Relaxed structures from a DFT study of Mo(CO)6 adsorbed on Si-terminated Mo3Si(110)

They can include metastable forms and reference structures, such as a clean host or a free molecule. Learned potentials proposed many of the starting structures, and made any amorphous part.

A slab (C6Mo73O6Si36), relaxed in rev-vdW-DF2 with the first 48 atoms held:
121
Lattice="14.6733 0 0 -4.8911 13.8341 0 0 0 27.5" pbc="T T F"
Si 7.337 0 6
Si 3.261 1.153 6
Si -0.815 2.306 6
Si 9.782 3.459 6
Si 5.706 4.611 6
Si 1.63 5.764 6
Si -2.446 6.917 6
Si 8.152 8.07 6
Si 4.076 9.223 6
Si 0 10.376 6
Si -4.076 11.528 6
Si 6.522 12.681 6
Mo 0.815 0.288 6.865
Mo 9.782 0.865 6.865
Mo 7.337 2.594 6.865
Mo 1.63 3.17 6.865
Mo -0.815 4.9 6.865
Mo 8.152 5.476 6.865
Mo 5.706 7.205 6.865
Mo 0 7.782 6.865
Mo -2.446 9.511 6.865
Mo 6.521 10.087 6.865
Mo 4.076 11.817 6.865
Mo -1.63 12.393 6.865
Mo 5.299 0.576 7.729
Mo 12.635 0.576 7.729
Mo 4.484 2.882 7.729
Mo 11.82 2.882 7.729
Mo 3.668 5.188 7.729
Mo 11.005 5.188 7.729
Mo 2.853 7.493 7.729
Mo 10.19 7.493 7.729
Mo 2.038 9.799 7.729
Mo 9.375 9.799 7.729
Mo 1.223 12.105 7.729
Mo 8.559 12.105 7.729
Mo 8.152 0.288 8.594
Mo 2.446 0.865 8.594
Mo 0 2.594 8.594
Mo 8.967 3.17 8.594
Mo 6.522 4.9 8.594
Mo 0.815 5.476 8.594
Mo -1.63 7.205 8.594
Mo 7.337 7.782 8.594
Mo 4.891 9.511 8.594
Mo -0.815 10.087 8.594
Mo -3.261 11.817 8.594
Mo 5.706 12.393 8.594
Si 0.017 0.004 9.436
Si 10.582 1.147 9.436
Si 6.537 2.311 9.436
Si 2.43 3.454 9.435
Si -1.615 4.617 9.435
Si 8.951 5.76 9.436
Si 4.905 6.922 9.437
Si 0.8 8.065 9.435
Si -3.245 9.23 9.436
Si 7.325 10.372 9.442
Si 3.276 11.533 9.437
Si -0.831 12.676 9.436
Mo 4.173 1.476 10.318
Mo 12.947 1.984 10.317
Mo 10.694 3.781 10.317
Mo 4.795 4.289 10.316
Mo 2.543 6.087 10.32
Mo 11.316 6.594 10.317
Mo 9.061 8.397 10.316
Mo 3.166 8.9 10.316
Mo 0.912 10.7 10.319
Mo 9.682 11.204 10.325
Mo 7.433 13 10.316
Mo 1.534 13.511 10.317
Mo 1.224 1.73 11.16
Mo 8.559 1.73 11.161
Mo 0.409 4.035 11.162
Mo 7.745 4.034 11.16
Mo -0.407 6.341 11.161
Mo 6.926 6.338 11.161
Mo -1.22 8.646 11.161
Mo 6.116 8.647 11.163
Mo -2.037 10.952 11.161
Mo 5.301 10.953 11.164
Mo -2.853 13.258 11.161
Mo 4.479 13.258 11.16
Mo 11.342 1.423 12.111
Mo 5.777 2.042 12.111
Mo 3.187 3.72 12.107
Mo 12.303 4.35 12.107
Mo 9.716 6.022 12.111
Mo 4.146 6.652 12.117
Mo 1.555 8.331 12.104
Mo 10.676 8.962 12.101
Mo 8.076 10.637 12.146
Mo 2.514 11.267 12.117
Mo -0.074 12.943 12.107
Mo 9.045 13.575 12.101
Si 3.339 1.181 12.687
Si 13.781 2.278 12.687
Si 9.86 3.486 12.688
Si 5.629 4.578 12.684
Si 1.709 5.793 12.691
Si 12.151 6.89 12.687
Si 8.237 8.081 12.674
Si 3.999 9.196 12.675
Si 0.079 10.403 12.69
Si 10.52 11.501 12.692
Si 6.595 12.727 12.674
Si 2.366 13.809 12.685
O 7.619 10.482 14.959
O 4.723 6.922 15.509
O 3.15 11.376 15.571
C 6.799 10.174 15.713
C 4.952 7.915 16.044
C 3.951 10.734 16.09
Mo 5.386 9.638 17.087
C 6.828 8.593 18.121
C 5.842 11.316 18.191
C 3.974 9.099 18.495
O 7.638 8.017 18.698
O 6.102 12.248 18.811
O 3.19 8.798 19.278

A slab (C6Mo73O6Si36), relaxed in rev-vdW-DF2 with the first 48 atoms held:
121
Lattice="14.6733 0 0 -4.8911 13.8341 0 0 0 27.5" pbc="T T F"
Si 7.337 0 6
Si 3.261 1.153 6
Si -0.815 2.306 6
Si 9.782 3.459 6
Si 5.706 4.611 6
Si 1.63 5.764 6
Si -2.446 6.917 6
Si 8.152 8.07 6
Si 4.076 9.223 6
Si 0 10.376 6
Si -4.076 11.528 6
Si 6.522 12.681 6
Mo 0.815 0.288 6.865
Mo 9.782 0.865 6.865
Mo 7.337 2.594 6.865
Mo 1.63 3.17 6.865
Mo -0.815 4.9 6.865
Mo 8.152 5.476 6.865
Mo 5.706 7.205 6.865
Mo 0 7.782 6.865
Mo -2.446 9.511 6.865
Mo 6.521 10.087 6.865
Mo 4.076 11.817 6.865
Mo -1.63 12.393 6.865
Mo 5.299 0.576 7.729
Mo 12.635 0.576 7.729
Mo 4.484 2.882 7.729
Mo 11.82 2.882 7.729
Mo 3.668 5.188 7.729
Mo 11.005 5.188 7.729
Mo 2.853 7.493 7.729
Mo 10.19 7.493 7.729
Mo 2.038 9.799 7.729
Mo 9.375 9.799 7.729
Mo 1.223 12.105 7.729
Mo 8.559 12.105 7.729
Mo 8.152 0.288 8.594
Mo 2.446 0.865 8.594
Mo 0 2.594 8.594
Mo 8.967 3.17 8.594
Mo 6.522 4.9 8.594
Mo 0.815 5.476 8.594
Mo -1.63 7.205 8.594
Mo 7.337 7.782 8.594
Mo 4.891 9.511 8.594
Mo -0.815 10.087 8.594
Mo -3.261 11.817 8.594
Mo 5.706 12.393 8.594
Si 0.015 0.004 9.435
Si 10.582 1.148 9.436
Si 6.536 2.312 9.437
Si 2.428 3.456 9.436
Si -1.615 4.617 9.435
Si 8.952 5.76 9.435
Si 4.9 6.92 9.445
Si 0.799 8.062 9.436
Si -3.246 9.228 9.435
Si 7.323 10.37 9.436
Si 3.276 11.532 9.437
Si -0.831 12.676 9.435
Mo 4.172 1.475 10.316
Mo 12.945 1.983 10.317
Mo 10.694 3.781 10.317
Mo 4.793 4.298 10.315
Mo 2.547 6.089 10.328
Mo 11.315 6.593 10.319
Mo 9.062 8.393 10.317
Mo 3.169 8.892 10.315
Mo 0.911 10.699 10.316
Mo 9.684 11.206 10.319
Mo 7.433 13.005 10.317
Mo 1.534 13.511 10.316
Mo 1.219 1.727 11.159
Mo 8.56 1.729 11.161
Mo 0.405 4.034 11.161
Mo 7.75 4.035 11.158
Mo -0.41 6.34 11.16
Mo 6.927 6.34 11.164
Mo -1.227 8.646 11.16
Mo 6.113 8.646 11.164
Mo -2.04 10.951 11.16
Mo 5.304 10.956 11.159
Mo -2.855 13.257 11.162
Mo 4.483 13.259 11.16
Mo 11.342 1.417 12.111
Mo 5.775 2.033 12.111
Mo 3.178 3.716 12.096
Mo 12.302 4.35 12.107
Mo 9.713 6.026 12.115
Mo 1.547 8.33 12.096
Mo 10.672 8.961 12.105
Mo 8.081 10.64 12.116
Mo 2.508 11.272 12.111
Mo -0.076 12.943 12.104
Mo 9.04 13.572 12.107
Mo 4.167 6.661 12.171
Si 3.336 1.18 12.685
Si 13.779 2.277 12.688
Si 9.861 3.484 12.687
Si 5.636 4.556 12.666
Si 1.71 5.793 12.692
Si 12.148 6.89 12.69
Si 8.229 8.096 12.678
Si 3.986 9.222 12.666
Si 0.075 10.402 12.685
Si 10.519 11.5 12.691
Si 6.598 12.714 12.684
Si 2.369 13.807 12.688
O 4.579 6.806 14.706
C 5.325 7.108 15.54
O 7.413 10.355 15.523
O 8.966 5.915 15.664
C 7.135 9.361 16.03
C 8.125 6.546 16.128
Mo 6.612 7.63 17.023
C 5.095 8.674 17.946
C 6.071 5.942 18.073
C 7.914 8.159 18.543
O 4.243 9.251 18.456
O 5.763 5.005 18.661
O 8.635 8.453 19.386

A slab (C6Mo73O6Si36), relaxed in rev-vdW-DF2 with the first 48 atoms held:
121
Lattice="14.6733 0 0 -4.8911 13.8341 0 0 0 27.5" pbc="T T F"
Si 7.337 0 6
Si 3.261 1.153 6
Si -0.815 2.306 6
Si 9.782 3.459 6
Si 5.706 4.611 6
Si 1.63 5.764 6
Si -2.446 6.917 6
Si 8.152 8.07 6
Si 4.076 9.223 6
Si 0 10.376 6
Si -4.076 11.528 6
Si 6.522 12.681 6
Mo 0.815 0.288 6.865
Mo 9.782 0.865 6.865
Mo 7.337 2.594 6.865
Mo 1.63 3.17 6.865
Mo -0.815 4.9 6.865
Mo 8.152 5.476 6.865
Mo 5.706 7.205 6.865
Mo 0 7.782 6.865
Mo -2.446 9.511 6.865
Mo 6.521 10.087 6.865
Mo 4.076 11.817 6.865
Mo -1.63 12.393 6.865
Mo 5.299 0.576 7.729
Mo 12.635 0.576 7.729
Mo 4.484 2.882 7.729
Mo 11.82 2.882 7.729
Mo 3.668 5.188 7.729
Mo 11.005 5.188 7.729
Mo 2.853 7.493 7.729
Mo 10.19 7.493 7.729
Mo 2.038 9.799 7.729
Mo 9.375 9.799 7.729
Mo 1.223 12.105 7.729
Mo 8.559 12.105 7.729
Mo 8.152 0.288 8.594
Mo 2.446 0.865 8.594
Mo 0 2.594 8.594
Mo 8.967 3.17 8.594
Mo 6.522 4.9 8.594
Mo 0.815 5.476 8.594
Mo -1.63 7.205 8.594
Mo 7.337 7.782 8.594
Mo 4.891 9.511 8.594
Mo -0.815 10.087 8.594
Mo -3.261 11.817 8.594
Mo 5.706 12.393 8.594
Si 0.015 0.005 9.436
Si 10.581 1.148 9.435
Si 6.537 2.311 9.436
Si 2.43 3.454 9.436
Si -1.616 4.616 9.438
Si 8.951 5.759 9.436
Si 4.906 6.923 9.436
Si 0.801 8.065 9.438
Si -3.246 9.227 9.438
Si 7.321 10.37 9.436
Si 3.276 11.533 9.436
Si -0.831 12.676 9.436
Mo 4.172 1.476 10.318
Mo 12.947 1.984 10.316
Mo 10.695 3.781 10.32
Mo 4.794 4.288 10.317
Mo 2.54 6.088 10.317
Mo 11.317 6.594 10.315
Mo 9.063 8.394 10.32
Mo 3.162 8.899 10.322
Mo 0.911 10.697 10.317
Mo 9.686 11.205 10.316
Mo 7.433 13.004 10.317
Mo 1.534 13.512 10.318
Mo 1.224 1.729 11.16
Mo 8.559 1.729 11.162
Mo 0.405 4.033 11.162
Mo 7.743 4.034 11.161
Mo -0.406 6.34 11.162
Mo 6.929 6.34 11.161
Mo -1.221 8.648 11.163
Mo 6.113 8.646 11.161
Mo -2.041 10.952 11.161
Mo 5.297 10.952 11.162
Mo -2.853 13.258 11.161
Mo 4.483 13.258 11.161
Mo 11.338 1.414 12.105
Mo 5.78 2.044 12.108
Mo 3.191 3.718 12.111
Mo 12.297 4.345 12.122
Mo 9.705 6.025 12.101
Mo 4.151 6.655 12.106
Mo 1.558 8.332 12.125
Mo 10.664 8.961 12.119
Mo 8.077 10.637 12.106
Mo 2.52 11.267 12.106
Mo -0.072 12.947 12.11
Mo 9.037 13.57 12.111
Si 3.338 1.18 12.688
Si 13.781 2.271 12.682
Si 9.859 3.487 12.691
Si 5.628 4.584 12.687
Si 1.712 5.783 12.682
Si 12.149 6.891 12.671
Si 8.229 8.097 12.69
Si 3.997 9.195 12.691
Si 0.075 10.413 12.681
Si 10.517 11.504 12.685
Si 6.599 12.709 12.687
Si 2.368 13.806 12.688
O 0.928 8.127 15.255
O 12.713 4.527 15.395
O 11.109 9.017 15.527
C 0.05 7.783 15.918
C -1.8 5.503 15.986
C -2.819 8.333 16.077
Mo -1.484 7.178 17.139
C -0.137 6.089 18.252
C 11.654 6.569 18.375
C -1.136 8.795 18.366
O 0.621 5.492 18.876
O 10.799 6.229 19.062
O -0.935 9.689 19.06

A slab (C6Mo73O6Si36), relaxed in rev-vdW-DF2 with the first 48 atoms held:
121
Lattice="14.6733 0 0 -4.8911 13.8341 0 0 0 27.5" pbc="T T F"
Si 7.337 0 6
Si 3.261 1.153 6
Si -0.815 2.306 6
Si 9.782 3.459 6
Si 5.706 4.611 6
Si 1.63 5.764 6
Si -2.446 6.917 6
Si 8.152 8.07 6
Si 4.076 9.223 6
Si 0 10.376 6
Si -4.076 11.528 6
Si 6.522 12.681 6
Mo 0.815 0.288 6.865
Mo 9.782 0.865 6.865
Mo 7.337 2.594 6.865
Mo 1.63 3.17 6.865
Mo -0.815 4.9 6.865
Mo 8.152 5.476 6.865
Mo 5.706 7.205 6.865
Mo 0 7.782 6.865
Mo -2.446 9.511 6.865
Mo 6.521 10.087 6.865
Mo 4.076 11.817 6.865
Mo -1.63 12.393 6.865
Mo 5.299 0.576 7.729
Mo 12.635 0.576 7.729
Mo 4.484 2.882 7.729
Mo 11.82 2.882 7.729
Mo 3.668 5.188 7.729
Mo 11.005 5.188 7.729
Mo 2.853 7.493 7.729
Mo 10.19 7.493 7.729
Mo 2.038 9.799 7.729
Mo 9.375 9.799 7.729
Mo 1.223 12.105 7.729
Mo 8.559 12.105 7.729
Mo 8.152 0.288 8.594
Mo 2.446 0.865 8.594
Mo 0 2.594 8.594
Mo 8.967 3.17 8.594
Mo 6.522 4.9 8.594
Mo 0.815 5.476 8.594
Mo -1.63 7.205 8.594
Mo 7.337 7.782 8.594
Mo 4.891 9.511 8.594
Mo -0.815 10.087 8.594
Mo -3.261 11.817 8.594
Mo 5.706 12.393 8.594
Si 0.016 0.005 9.436
Si 10.583 1.148 9.435
Si 6.537 2.311 9.436
Si 2.43 3.454 9.437
Si -1.615 4.617 9.436
Si 8.952 5.76 9.436
Si 4.907 6.922 9.436
Si 0.8 8.065 9.437
Si -3.245 9.228 9.436
Si 7.322 10.37 9.436
Si 3.276 11.534 9.436
Si -0.83 12.676 9.438
Mo 4.171 1.476 10.317
Mo 12.947 1.983 10.318
Mo 10.694 3.782 10.318
Mo 4.795 4.289 10.318
Mo 2.542 6.087 10.318
Mo 11.316 6.594 10.318
Mo 9.064 8.393 10.318
Mo 3.165 8.899 10.318
Mo 0.911 10.698 10.317
Mo 9.686 11.206 10.319
Mo 7.434 13.005 10.319
Mo 1.533 13.511 10.318
Mo 1.222 1.729 11.162
Mo 8.561 1.73 11.16
Mo 0.408 4.035 11.163
Mo 7.746 4.036 11.159
Mo -0.408 6.34 11.162
Mo 6.93 6.341 11.163
Mo -1.223 8.646 11.162
Mo 6.115 8.647 11.162
Mo -2.038 10.952 11.163
Mo 5.301 10.953 11.16
Mo -2.853 13.258 11.164
Mo 4.486 13.258 11.159
Mo 11.339 1.415 12.111
Mo 5.779 2.044 12.105
Mo 3.19 3.723 12.111
Mo 12.299 4.349 12.111
Mo 9.709 6.026 12.11
Mo 4.149 6.655 12.11
Mo 1.561 8.332 12.111
Mo 10.67 8.96 12.11
Mo 8.079 10.639 12.111
Mo 2.519 11.266 12.105
Mo -0.073 12.944 12.117
Mo 9.039 13.572 12.111
Si 3.339 1.185 12.685
Si 13.78 2.278 12.689
Si 9.858 3.485 12.689
Si 5.63 4.584 12.687
Si 1.709 5.792 12.689
Si 12.149 6.889 12.688
Si 8.231 8.098 12.688
Si 4 9.196 12.687
Si 0.081 10.4 12.685
Si 10.52 11.501 12.689
Si 6.597 12.709 12.689
Si 2.37 13.807 12.681
O 7.607 2.645 15.453
O 4.331 12.027 15.479
O -0.259 12.878 15.522
C 7.459 1.669 16.043
C 3.591 12.687 16.061
C 0.675 13.221 16.103
Mo 2.305 13.822 17.206
C 8.805 0.582 18.345
C 5.944 1.081 18.419
C 2.043 12.197 18.441
O 9.702 0.914 18.982
O 5.25 1.688 19.104
O 1.898 11.295 19.139
